Relaxed crystal structures

Rb2CoF4 (I4/mmm), relaxed in r2SCAN+rVV10:
{"group": "I4/mmm", "cell": {"a": 4.107, "c": 13.563}, "sites": [["Rb", "4e", 0, 0, 0.354], ["Co", "2a", 0, 0, 0], ["F", "4c", 0, 0.5, 0], ["F", "4e", 0, 0, 0.1483]]}

CoMn2O4 (I41/a), relaxed in r2SCAN+rVV10:
{"group": "I4_1/a", "origin": 2, "cell": {"a": 6.004, "c": 8.121}, "sites": [["Co", "4a", 0, 0.25, 0.125], ["Mn", "8d", 0, 0, 0.5], ["O", "16f", 0.0264, 0.5148, 0.2635]]}

CoCr2Se4 (C2/m), relaxed in r2SCAN+rVV10:
{"group": "I2/m", "cell": {"a": 6.25, "b": 3.628, "c": 11.507, "beta": 90.63}, "sites": [["Co", "2a", 0, 0, 0], ["Cr", "4i", 0.9807, 0, 0.2561], ["Se", "4i", 0.3378, 0, 0.3666], ["Se", "4i", 0.3333, 0, 0.8804]]}

CoMn2O4 (P2/m), relaxed in r2SCAN+rVV10:
{"group": "P2/m", "cell": {"a": 5.299, "b": 2.92, "c": 5.086, "beta": 108.28}, "sites": [["Mn", "1a", 0, 0, 0], ["Mn", "1e", 0.5, 0.5, 0], ["Co", "1f", 0, 0.5, 0.5], ["O", "2m", 0.2237, 0, 0.7721], ["O", "2n", 0.7984, 0.5, 0.7908]]}

CoMn2O4 (Cm), relaxed in r2SCAN+rVV10:
{"group": "Im", "cell": {"a": 5.957, "b": 5.964, "c": 8.215, "beta": 89.17}, "sites": [["Co", "2a", 0.99, 0, 0.125], ["Mn", "2a", 0.5304, 0, 0.3704], ["Co", "2a", 0.2568, -0.5, 0.2474], ["Mn", "2a", 0.7561, -0.5, 0.2471], ["Mn", "4b", 0.0099, 0.2498, 0.4976], ["O", "4b", -0.0105, 0.273, 0.2603], ["O", "4b", 0.525, 0.2778, 0.2333], ["O", "2a", 0.2438, 0, -0.0193], ["O", "2a", 0.7133, 0, 0.9964], ["O", "2a", 0.2695, 0, 0.5178], ["O", "2a", 0.8088, 0, 0.5009]]}

CoMn2O4 (Imma), relaxed in r2SCAN+rVV10:
{"group": "Imma", "cell": {"a": 5.808, "b": 5.829, "c": 8.659}, "sites": [["Mn", "4e", 0, 0.25, 0.8627], ["Mn", "4b", 0, 0, 0.5], ["Co", "4c", 0.25, 0.25, 0.25], ["O", "8h", 0, 0.016, 0.2785], ["O", "8i", 0.2775, 0.25, 0.0014]]}
